Relaxed structures from a DFT study of Mn on Co's site at the prismatic ⟨a⟩ edge dislocation in Co (P63/mmc)

They can include metastable forms and reference structures, such as a clean host or a free molecule. Learned potentials proposed many of the starting structures, and made any amorphous part.

The defect in the dipole's cell (Co647Mn, net moment 1074 μB), relaxed in RPBE with the first 414 atoms held:
648
Lattice="34.2018 0 0 1.196 26.1624 0 0 0 8.156" pbc="T T T"
Co 23.13 1.136 0.001
Co 25.724 1.114 0.001
Co 20.522 1.218 0.001
Co 28.325 1.156 0.001
Co 30.947 1.248 0.001
Co 17.907 1.325 0.001
Co 15.282 1.448 0.001
Co 33.582 1.363 0.001
Co 2.027 1.491 0.001
Co 4.681 1.609 0.001
Co 12.645 1.569 0.001
Co 7.336 1.68 0.001
Co 10.004 1.654 0.001
Co 21.863 3.33 0.001
Co 24.433 3.286 0.001
Co 27.003 3.29 0.001
Co 29.584 3.343 0.001
Co 19.279 3.416 0.001
Co 32.184 3.433 0.001
Co 0.604 3.548 0.001
Co 16.681 3.523 0.001
Co 14.055 3.643 0.001
Co 3.256 3.677 0.001
Co 5.948 3.788 0.001
Co 8.689 3.794 0.001
Co 11.393 3.764 0.001
Co 20.625 5.539 0.001
Co 23.17 5.476 0.001
Co 25.712 5.454 0
Co 28.258 5.478 0
Co 30.814 5.542 0
Co 18.069 5.632 0.001
Co 33.387 5.639 0
Co 15.489 5.74 0.001
Co 1.791 5.756 0
Co 4.462 5.893 0
Co 12.86 5.859 0.001
Co 7.307 5.96 0.001
Co 10.089 5.976 0.001
Co 16.964 7.889 0.001
Co 34.456 7.896 0.001
Co 14.511 8.026 0.001
Co 2.693 8.055 0.001
Co 12.108 8.194 0.001
Co 5.075 8.252 0.001
Co 7.418 8.374 0.002
Co 9.756 8.363 0.001
Co 1.332 10.203 0.001
Co 15.864 10.191 0.001
Co 13.442 10.341 0.001
Co 3.75 10.373 0.001
Co 6.172 10.517 0.001
Co 11.025 10.488 0.001
Co 8.597 10.565 0.001
Co 2.466 12.515 0.001
Co 14.72 12.501 0.001
Co 4.905 12.645 0.001
Co 12.286 12.629 0.001
Co 7.365 12.718 0.001
Co 9.833 12.71 0.001
Co 3.648 14.791 0.001
Co 13.531 14.785 0.001
Co 6.114 14.875 0.001
Co 8.594 14.902 0.001
Co 11.071 14.87 0.001
Co 2.369 16.935 0.001
Co 14.794 16.94 0.001
Co 4.845 17.024 0.001
Co 12.322 17.026 0.001
Co 7.337 17.072 0.001
Co 9.833 17.072 0.001
Co 1.031 19.062 0.001
Co 16.109 19.079 0.001
Co 3.535 19.158 0.001
Co 6.054 19.223 0.001
Co 8.577 19.248 0.001
Co 11.097 19.229 0.001
Co 13.61 19.169 0.001
Co 2.163 21.256 0.001
Co 4.732 21.344 0.001
Co 14.95 21.284 0.001
Co 7.291 21.399 0.001
Co 9.845 21.406 0.001
Co 12.396 21.365 0.001
Co 18.925 23.246 0.001
Co 32.335 23.191 0.001
Co 34.966 23.315 0.001
Co 3.377 23.429 0.001
Co 16.319 23.366 0.001
Co 5.975 23.517 0.001
Co 11.141 23.542 0.001
Co 13.726 23.47 0.001
Co 8.561 23.56 0.001
Co 30.901 25.236 0.001
Co 20.338 25.301 0.001
Co 17.711 25.425 0.001
Co 33.546 25.354 0.001
Co 1.986 25.481 0.001
Co 15.089 25.548 0.001
Co 4.62 25.599 0.001
Co 12.473 25.646 0.001
Co 7.243 25.683 0.001
Co 9.857 25.705 0.001
Co 21.805 0.52 2.04
Co 24.421 0.459 2.04
Co 27.035 0.479 2.04
Co 19.189 0.621 2.04
Co 29.657 0.562 2.04
Co 16.566 0.744 2.04
Co 32.291 0.679 2.04
Co 0.731 0.806 2.04
Co 3.376 0.924 2.04
Co 13.939 0.867 2.04
Co 6.025 1.021 2.04
Co 8.662 1.047 2.04
Co 11.309 0.97 2.04
Co 23.138 2.623 2.04
Co 25.718 2.604 2.04
Co 28.304 2.644 2.04
Co 20.552 2.698 2.04
Co 30.901 2.732 2.04
Co 17.96 2.802 2.04
Co 33.513 2.845 2.04
Co 15.352 2.922 2.04
Co 1.942 2.969 2.04
Co 12.724 3.042 2.04
Co 4.597 3.087 2.04
Co 10.064 3.137 2.04
Co 7.308 3.195 2.04
Co 21.884 4.802 2.04
Co 24.435 4.759 2.039
Co 26.988 4.764 2.04
Co 29.547 4.817 2.04
Co 19.329 4.884 2.04
Co 32.116 4.905 2.04
Co 0.498 5.011 2.04
Co 16.766 4.986 2.04
Co 3.113 5.12 2.04
Co 14.178 5.092 2.04
Co 5.794 5.2 2.04
Co 8.76 5.176 2.04
Co 11.54 5.184 2.04
Co 18.172 7.089 2.04
Co 33.251 7.098 2.04
Co 1.523 7.213 2.04
Co 15.695 7.195 2.04
Co 3.937 7.349 2.04
Co 13.263 7.314 2.04
Co 10.896 7.438 2.04
Co 6.281 7.463 2.041
Co 8.582 7.479 2.041
Co 17.037 9.339 2.04
Co 34.367 9.346 2.04
Co 2.593 9.495 2.04
Co 14.605 9.47 2.04
Co 12.192 9.616 2.04
Co 5.001 9.655 2.04
Co 9.791 9.741 2.04
Co 7.399 9.761 2.041
Co 1.31 11.644 2.04
Co 15.879 11.634 2.04
Co 3.734 11.798 2.04
Co 13.454 11.774 2.04
Co 6.161 11.919 2.04
Co 11.028 11.897 2.04
Co 8.596 11.958 2.04
Co 14.705 13.942 2.04
Co 2.472 13.952 2.04
Co 4.911 14.076 2.04
Co 7.362 14.142 2.04
Co 9.819 14.136 2.04
Co 12.267 14.062 2.04
Co 3.635 16.233 2.04
Co 13.528 16.227 2.04
Co 6.105 16.314 2.04
Co 8.584 16.34 2.04
Co 11.061 16.309 2.04
Co 2.308 18.386 2.04
Co 14.834 18.39 2.04
Co 4.811 18.475 2.04
Co 7.321 18.523 2.04
Co 9.83 18.522 2.04
Co 12.336 18.475 2.04
Co 16.21 20.536 2.04
Co 35.093 20.521 2.04
Co 3.465 20.619 2.04
Co 13.654 20.628 2.04
Co 6.022 20.685 2.04
Co 8.568 20.71 2.04
Co 11.11 20.689 2.04
Co 17.597 22.646 2.04
Co 33.674 22.612 2.04
Co 2.094 22.727 2.04
Co 4.695 22.818 2.04
Co 12.416 22.836 2.04
Co 14.999 22.752 2.04
Co 7.276 22.873 2.04
Co 9.846 22.879 2.04
Co 18.995 24.721 2.04
Co 32.25 24.669 2.04
Co 16.37 24.843 2.04
Co 34.897 24.797 2.04
Co 3.33 24.912 2.04
Co 5.953 25.005 2.04
Co 8.555 25.049 2.04
Co 11.148 25.03 2.04
Co 13.756 24.95 2.04
Co 23.13 1.136 4.079
Co 25.724 1.114 4.079
Co 20.522 1.218 4.079
Co 28.325 1.156 4.079
Co 30.947 1.248 4.079
Co 17.907 1.325 4.079
Co 15.282 1.448 4.079
Co 33.582 1.363 4.079
Co 2.027 1.491 4.079
Co 4.681 1.609 4.079
Co 12.645 1.569 4.079
Co 7.336 1.68 4.079
Co 10.004 1.654 4.079
Co 21.863 3.33 4.079
Co 24.433 3.286 4.079
Co 27.003 3.29 4.079
Co 29.584 3.343 4.079
Co 19.279 3.416 4.079
Co 32.184 3.433 4.079
Co 0.604 3.548 4.078
Co 16.681 3.523 4.079
Co 14.055 3.643 4.079
Co 3.256 3.677 4.079
Co 5.948 3.788 4.079
Co 8.689 3.794 4.079
Co 11.393 3.764 4.079
Co 20.625 5.539 4.079
Co 23.17 5.476 4.079
Co 25.712 5.454 4.078
Co 28.258 5.478 4.078
Co 30.814 5.542 4.078
Co 18.069 5.632 4.079
Co 33.387 5.639 4.078
Co 15.489 5.74 4.079
Co 1.791 5.756 4.078
Co 4.462 5.893 4.078
Co 12.86 5.859 4.079
Co 7.307 5.96 4.079
Co 10.089 5.976 4.079
Co 16.964 7.889 4.079
Co 34.456 7.897 4.079
Co 14.511 8.026 4.079
Co 2.693 8.055 4.079
Co 12.108 8.194 4.079
Co 5.075 8.252 4.079
Co 7.418 8.374 4.08
Co 9.756 8.363 4.079
Co 1.332 10.203 4.079
Co 15.864 10.191 4.079
Co 13.442 10.341 4.079
Co 3.75 10.373 4.079
Co 6.172 10.517 4.079
Co 11.025 10.488 4.079
Co 8.597 10.565 4.079
Co 2.466 12.515 4.079
Co 14.72 12.501 4.079
Co 4.905 12.645 4.079
Co 12.286 12.629 4.079
Co 7.365 12.718 4.079
Co 9.833 12.71 4.079
Co 3.648 14.791 4.079
Co 13.531 14.785 4.079
Co 6.114 14.875 4.079
Co 8.594 14.902 4.079
Co 11.071 14.87 4.079
Co 2.369 16.935 4.079
Co 14.794 16.94 4.079
Co 4.845 17.024 4.079
Co 12.322 17.026 4.079
Co 7.337 17.072 4.079
Co 9.833 17.072 4.079
Co 1.031 19.062 4.079
Co 16.109 19.079 4.079
Co 3.535 19.158 4.079
Co 6.054 19.223 4.079
Co 8.577 19.248 4.079
Co 11.097 19.229 4.079
Co 13.61 19.169 4.079
Co 2.163 21.256 4.079
Co 4.732 21.344 4.079
Co 14.95 21.284 4.079
Co 7.291 21.399 4.079
Co 9.845 21.406 4.079
Co 12.396 21.365 4.079
Co 18.925 23.246 4.079
Co 32.335 23.191 4.079
Co 34.966 23.315 4.079
Co 3.377 23.429 4.079
Co 16.319 23.366 4.079
Co 5.975 23.517 4.079
Co 11.141 23.542 4.079
Co 13.726 23.47 4.079
Co 8.561 23.56 4.079
Co 30.901 25.236 4.079
Co 20.338 25.301 4.079
Co 17.711 25.425 4.079
Co 33.546 25.354 4.079
Co 1.986 25.481 4.079
Co 15.089 25.548 4.079
Co 4.62 25.599 4.079
Co 12.473 25.646 4.079
Co 7.243 25.683 4.079
Co 9.857 25.705 4.079
Co 21.805 0.52 6.118
Co 24.421 0.459 6.118
Co 27.035 0.479 6.118
Co 19.189 0.621 6.118
Co 29.657 0.562 6.118
Co 16.566 0.744 6.118
Co 32.291 0.679 6.118
Co 0.731 0.806 6.118
Co 3.376 0.924 6.118
Co 13.939 0.867 6.118
Co 6.025 1.021 6.118
Co 8.662 1.047 6.118
Co 11.309 0.97 6.118
Co 23.138 2.623 6.118
Co 25.718 2.604 6.118
Co 28.304 2.644 6.118
Co 20.552 2.698 6.118
Co 30.901 2.732 6.118
Co 17.96 2.802 6.118
Co 33.513 2.845 6.118
Co 15.352 2.922 6.118
Co 1.942 2.969 6.118
Co 12.724 3.042 6.118
Co 4.597 3.087 6.118
Co 10.064 3.137 6.118
Co 7.308 3.195 6.118
Co 21.884 4.802 6.118
Co 24.435 4.759 6.117
Co 26.988 4.764 6.118
Co 29.547 4.817 6.118
Co 19.329 4.884 6.118
Co 32.116 4.905 6.118
Co 0.498 5.011 6.118
Co 16.766 4.986 6.118
Co 3.113 5.12 6.118
Co 14.178 5.092 6.118
Co 5.794 5.2 6.118
Co 8.76 5.176 6.118
Co 11.54 5.184 6.118
Co 18.172 7.089 6.118
Co 33.251 7.098 6.118
Co 1.523 7.213 6.118
Co 15.695 7.195 6.118
Co 3.937 7.349 6.118
Co 13.263 7.314 6.118
Co 10.896 7.438 6.118
Co 6.281 7.463 6.119
Co 8.582 7.479 6.119
Co 17.037 9.339 6.118
Co 34.367 9.346 6.118
Co 2.593 9.495 6.118
Co 14.605 9.47 6.118
Co 12.192 9.616 6.118
Co 5.001 9.655 6.118
Co 9.791 9.741 6.118
Co 7.399 9.761 6.119
Co 1.31 11.644 6.118
Co 15.879 11.634 6.118
Co 3.734 11.798 6.118
Co 13.454 11.774 6.118
Co 6.161 11.919 6.118
Co 11.028 11.897 6.118
Co 8.596 11.958 6.118
Co 14.705 13.942 6.118
Co 2.472 13.952 6.118
Co 4.911 14.076 6.118
Co 7.362 14.142 6.118
Co 9.819 14.136 6.118
Co 12.267 14.062 6.118
Co 3.635 16.233 6.118
Co 13.528 16.227 6.118
Co 6.105 16.314 6.118
Co 8.584 16.34 6.118
Co 11.061 16.309 6.118
Co 2.308 18.386 6.118
Co 14.834 18.39 6.118
Co 4.811 18.475 6.118
Co 7.321 18.523 6.118
Co 9.83 18.522 6.118
Co 12.336 18.475 6.118
Co 16.21 20.536 6.118
Co 35.093 20.521 6.118
Co 3.465 20.619 6.118
Co 13.654 20.628 6.118
Co 6.022 20.685 6.118
Co 8.568 20.71 6.118
Co 11.11 20.689 6.118
Co 17.597 22.646 6.118
Co 33.674 22.612 6.118
Co 2.094 22.727 6.118
Co 4.695 22.818 6.118
Co 12.416 22.836 6.118
Co 14.999 22.752 6.118
Co 7.276 22.873 6.118
Co 9.846 22.879 6.118
Co 18.995 24.721 6.118
Co 32.25 24.669 6.118
Co 16.37 24.843 6.118
Co 34.897 24.797 6.118
Co 3.33 24.912 6.118
Co 5.953 25.005 6.118
Co 8.555 25.049 6.118
Co 11.148 25.03 6.118
Co 13.756 24.95 6.118
Co 24.45 7.637 0.002
Co 26.962 7.635 0.001
Co 21.943 7.689 0.001
Co 29.472 7.684 0.001
Co 19.447 7.779 0.001
Co 31.973 7.775 0.001
Co 25.698 9.812 0.001
Co 28.179 9.842 0.002
Co 20.755 9.942 0.002
Co 23.22 9.851 0.003
Co 30.647 9.928 0.001
Co 18.301 10.057 0.001
Co 33.101 10.051 0.001
Co 24.465 12.013 0.002
Co 26.92 12.005 0.002
Co 22.019 12.108 0.001
Co 29.369 12.086 0
Co 19.58 12.229 0.002
Co 31.81 12.208 0.002
Co 17.149 12.363 0.001
Co 34.24 12.359 0.001
Co 28.109 14.248 0.016
Co 23.27 14.278 0.017
Co 20.836 14.398 0.001
Co 30.545 14.363 0
Co 18.407 14.535 0.002
Co 32.971 14.516 0.002
Co 1.201 14.666 0.001
Co 15.974 14.668 0.001
Co 29.282 16.508 0.002
Co 22.091 16.56 0.003
Co 19.679 16.7 0.003
Co 31.69 16.664 0.002
Co 17.246 16.829 0.001
Co 34.117 16.813 0.002
Co 23.388 18.741 0.004
Co 25.705 18.691 0.003
Co 28.008 18.707 0.002
Co 30.35 18.812 0.002
Co 21.019 18.857 0.002
Co 32.761 18.947 0.002
Co 18.586 18.973 0.002
Co 22.731 20.99 0.002
Co 25.499 20.99 0.002
Co 28.483 20.97 0.002
Co 31.165 21.041 0.001
Co 20.097 21.077 0.002
Co 33.781 21.149 0.001
Co 17.512 21.183 0.001
Co 24.209 23.034 0.002
Co 26.964 22.966 0.002
Co 21.55 23.13 0.002
Co 29.681 23.076 0.001
Co 25.615 25.118 0.001
Co 28.251 25.14 0.001
Co 22.966 25.199 0.001
Co 23.181 6.934 2.04
Co 25.704 6.912 2.04
Co 28.228 6.937 2.04
Co 20.669 6.997 2.04
Co 30.747 7.002 2.04
Co 21.956 9.136 2.041
Co 24.446 9.085 2.041
Co 26.947 9.084 2.041
Co 29.441 9.132 2.04
Co 19.488 9.228 2.04
Co 31.915 9.225 2.04
Co 25.688 11.243 2.042
Co 23.208 11.287 2.042
Co 28.172 11.279 2.041
Co 20.752 11.382 2.041
Co 30.636 11.368 2.04
Co 18.31 11.502 2.041
Co 33.082 11.494 2.04
Co 24.437 13.412 2.044
Co 26.93 13.404 2.043
Co 21.994 13.539 2.042
Co 29.38 13.514 2.042
Co 31.818 13.646 2.041
Co 19.563 13.67 2.041
Co 17.137 13.807 2.04
Co 34.244 13.801 2.04
Mn 25.68 15.556 2.045
Co 23.242 15.691 2.043
Co 28.123 15.651 2.044
Co 20.839 15.832 2.042
Co 30.533 15.786 2.041
Co 18.418 15.98 2.041
Co 32.951 15.957 2.041
Co 1.182 16.109 2.041
Co 15.981 16.113 2.04
Co 24.54 17.823 2.043
Co 26.861 17.805 2.045
Co 29.207 17.908 2.042
Co 22.182 17.981 2.043
Co 19.774 18.146 2.041
Co 31.589 18.104 2.041
Co 17.319 18.279 2.04
Co 34.028 18.263 2.041
Co 24.172 20.202 2.042
Co 26.966 20.22 2.041
Co 21.413 20.312 2.041
Co 29.812 20.268 2.041
Co 18.787 20.429 2.041
Co 32.486 20.404 2.041
Co 22.879 22.41 2.041
Co 25.582 22.373 2.041
Co 28.329 22.38 2.041
Co 20.22 22.526 2.04
Co 31.02 22.483 2.041
Co 24.271 24.515 2.04
Co 26.94 24.484 2.041
Co 21.63 24.602 2.04
Co 29.597 24.554 2.041
Co 24.449 7.637 4.08
Co 26.962 7.635 4.079
Co 21.943 7.689 4.08
Co 29.472 7.684 4.079
Co 19.447 7.779 4.079
Co 31.974 7.775 4.079
Co 25.699 9.812 4.082
Co 28.179 9.842 4.079
Co 20.755 9.942 4.08
Co 23.22 9.85 4.08
Co 30.647 9.929 4.079
Co 18.301 10.057 4.079
Co 33.101 10.051 4.079
Co 24.465 12.013 4.082
Co 26.921 12.005 4.082
Co 22.02 12.108 4.082
Co 29.369 12.086 4.082
Co 19.58 12.228 4.079
Co 31.81 12.208 4.079
Co 17.149 12.363 4.079
Co 34.24 12.359 4.079
Co 25.69 14.176 4.126
Co 28.109 14.249 4.067
Co 23.27 14.279 4.067
Co 20.836 14.398 4.082
Co 30.545 14.363 4.082
Co 18.407 14.535 4.08
Co 32.971 14.516 4.08
Co 1.201 14.666 4.079
Co 15.974 14.668 4.079
Co 24.495 16.443 4.113
Co 26.883 16.416 4.112
Co 29.282 16.508 4.08
Co 22.091 16.56 4.082
Co 19.679 16.7 4.08
Co 31.69 16.664 4.08
Co 17.246 16.829 4.08
Co 34.117 16.813 4.08
Co 23.388 18.741 4.082
Co 25.705 18.692 4.085
Co 28.008 18.707 4.082
Co 30.35 18.812 4.081
Co 21.019 18.857 4.081
Co 32.761 18.947 4.079
Co 18.586 18.973 4.08
Co 22.73 20.99 4.081
Co 25.498 20.991 4.081
Co 28.484 20.97 4.08
Co 31.165 21.041 4.08
Co 20.097 21.077 4.08
Co 33.781 21.149 4.079
Co 17.512 21.183 4.079
Co 24.208 23.034 4.08
Co 26.964 22.966 4.08
Co 21.55 23.13 4.08
Co 29.681 23.076 4.08
Co 25.616 25.118 4.079
Co 28.251 25.14 4.079
Co 22.966 25.199 4.079
Co 23.182 6.935 6.118
Co 25.704 6.914 6.118
Co 28.228 6.938 6.118
Co 20.669 6.997 6.118
Co 30.747 7.003 6.118
Co 21.957 9.138 6.119
Co 24.446 9.088 6.119
Co 26.946 9.087 6.119
Co 29.44 9.134 6.118
Co 19.488 9.228 6.118
Co 31.914 9.225 6.118
Co 23.208 11.29 6.12
Co 25.688 11.255 6.12
Co 28.172 11.281 6.119
Co 20.752 11.383 6.119
Co 30.635 11.369 6.118
Co 18.311 11.502 6.119
Co 33.081 11.494 6.118
Co 24.44 13.443 6.121
Co 26.926 13.432 6.121
Co 22 13.541 6.12
Co 29.374 13.516 6.119
Co 31.816 13.644 6.119
Co 19.565 13.668 6.119
Co 17.137 13.807 6.118
Co 34.244 13.801 6.118
Co 25.684 15.595 6.122
Co 28.115 15.642 6.121
Co 23.252 15.678 6.121
Co 20.84 15.83 6.12
Co 30.534 15.786 6.119
Co 18.418 15.979 6.119
Co 32.951 15.956 6.119
Co 1.182 16.109 6.119
Co 15.981 16.112 6.118
Co 24.528 17.815 6.122
Co 26.869 17.798 6.122
Co 29.212 17.905 6.12
Co 22.176 17.978 6.12
Co 19.771 18.145 6.119
Co 31.592 18.104 6.119
Co 17.318 18.279 6.119
Co 34.029 18.263 6.118
Co 24.176 20.197 6.12
Co 26.963 20.213 6.119
Co 21.414 20.311 6.119
Co 29.811 20.267 6.119
Co 18.788 20.429 6.118
Co 32.486 20.404 6.118
Co 22.879 22.409 6.119
Co 25.584 22.375 6.119
Co 28.328 22.379 6.119
Co 20.221 22.526 6.118
Co 31.02 22.483 6.119
Co 24.271 24.515 6.119
Co 26.94 24.484 6.119
Co 21.63 24.601 6.118
Co 29.597 24.554 6.119
Co 25.69 14.176 8.116
Co 24.494 16.443 8.132
Co 26.882 16.415 8.129
